Relaxed structures: Sc2Pt3IrGe4

In Sc2Pt3IrGe4, one Ge atom in 12 (site 1 of 3) was replaced by Al or Sn. All runs used one cell of 30 atoms, in which the atoms and the lattice relaxed.

Sc2Pt3IrGe4 (C222), relaxed in r2SCAN (VASP):
{"group": "C222", "cell": {"a": 5.63, "b": 5.637, "c": 10.903}, "sites": [["Ge", "2c", 0, 0.5, 0.5], ["Ge", "2d", 0, 0, 0.5], ["Ge", "4k", 0.25, 0.25, 0.1374], ["Ir", "2b", 0, 0.5, 0], ["Pt", "2a", 0, 0, 0], ["Pt", "4k", 0.25, 0.25, 0.3555], ["Sc", "4k", 0.25, 0.25, 0.7709]]}

Sc2Pt3IrGe4 (C222), relaxed in PBEsol (VASP):
{"group": "C222", "cell": {"a": 5.59, "b": 5.596, "c": 10.918}, "sites": [["Ge", "2c", 0, 0.5, 0.5], ["Ge", "2d", 0, 0, 0.5], ["Ge", "4k", 0.25, 0.25, 0.138], ["Ir", "2b", 0, 0.5, 0], ["Pt", "2a", 0, 0, 0], ["Pt", "4k", 0.25, 0.25, 0.355], ["Sc", "4k", 0.25, 0.25, 0.7737]]}

Al substituting for Ge (site 1 of 3) in Sc2Pt3IrGe4 (C222), 1 in 12, relaxed in r2SCAN (VASP):
{"group": "C222", "cell": {"a": 5.636, "b": 16.888, "c": 10.867}, "sites": [["Al", "2c", 0, 0.5, 0.5], ["Ge", "2d", 0, 0, 0.5], ["Ge", "4h", 0, 0.1673, 0.5], ["Ge", "4h", 0, 0.3357, 0.5], ["Ge", "4k", 0.25, 0.25, 0.1376], ["Ge", "8l", 0.2496, 0.0834, 0.8624], ["Ir", "2b", 0, 0.5, 0], ["Ir", "4g", 0, 0.1666, 0], ["Pt", "2a", 0, 0, 0], ["Pt", "4g", 0, 0.3334, 0], ["Pt", "4k", 0.25, 0.25, 0.3568], ["Pt", "8l", 0.2487, 0.083, 0.6433], ["Sc", "4k", 0.25, 0.25, 0.7702], ["Sc", "8l", 0.2454, 0.4173, 0.2337]]}

Al substituting for Ge (site 1 of 3) in Sc2Pt3IrGe4 (C222), 1 in 12, relaxed in PBEsol (VASP):
{"group": "C222", "cell": {"a": 5.594, "b": 16.769, "c": 10.891}, "sites": [["Al", "2c", 0, 0.5, 0.5], ["Ge", "2d", 0, 0, 0.5], ["Ge", "4h", 0, 0.1674, 0.5], ["Ge", "4h", 0, 0.3355, 0.5], ["Ge", "4k", 0.25, 0.25, 0.1381], ["Ge", "8l", 0.2497, 0.0834, 0.8618], ["Ir", "2b", 0, 0.5, 0], ["Ir", "4g", 0, 0.1665, 0], ["Pt", "2a", 0, 0, 0], ["Pt", "4g", 0, 0.3334, 0], ["Pt", "4k", 0.25, 0.25, 0.3559], ["Pt", "8l", 0.2486, 0.083, 0.6439], ["Sc", "4k", 0.25, 0.25, 0.7739], ["Sc", "8l", 0.2458, 0.4173, 0.2296]]}

Sn substituting for Ge (site 1 of 3) in Sc2Pt3IrGe4 (C222), 1 in 12, relaxed in r2SCAN (VASP):
{"group": "C222", "cell": {"a": 5.653, "b": 16.931, "c": 10.991}, "sites": [["Ge", "2d", 0, 0, 0.5], ["Ge", "4h", 0, 0.1689, 0.5], ["Ge", "4h", 0, 0.3311, 0.5], ["Ge", "4k", 0.25, 0.25, 0.1368], ["Ge", "8l", 0.2492, 0.4168, 0.8641], ["Ir", "2b", 0, 0.5, 0], ["Ir", "4g", 0, 0.1668, 0], ["Pt", "2a", 0, 0, 0], ["Pt", "4g", 0, 0.333, 0], ["Pt", "4k", 0.25, 0.25, 0.3534], ["Pt", "8l", 0.2346, 0.0888, 0.6484], ["Sc", "4k", 0.25, 0.25, 0.7721], ["Sc", "8l", 0.2496, 0.0834, 0.225], ["Sn", "2c", 0, 0.5, 0.5]]}

Sn substituting for Ge (site 1 of 3) in Sc2Pt3IrGe4 (C222), 1 in 12, relaxed in PBEsol (VASP):
{"group": "C222", "cell": {"a": 5.611, "b": 16.813, "c": 11.001}, "sites": [["Ge", "2d", 0, 0, 0.5], ["Ge", "4h", 0, 0.1688, 0.5], ["Ge", "4h", 0, 0.3311, 0.5], ["Ge", "4k", 0.25, 0.25, 0.1372], ["Ge", "8l", 0.2493, 0.4168, 0.8635], ["Ir", "2b", 0, 0.5, 0], ["Ir", "4g", 0, 0.1668, 0], ["Pt", "2a", 0, 0, 0], ["Pt", "4g", 0, 0.3331, 0], ["Pt", "4k", 0.25, 0.25, 0.3529], ["Pt", "8l", 0.2348, 0.0889, 0.6487], ["Sc", "4k", 0.25, 0.25, 0.7752], ["Sc", "8l", 0.2496, 0.4167, 0.2227], ["Sn", "2c", 0, 0.5, 0.5]]}
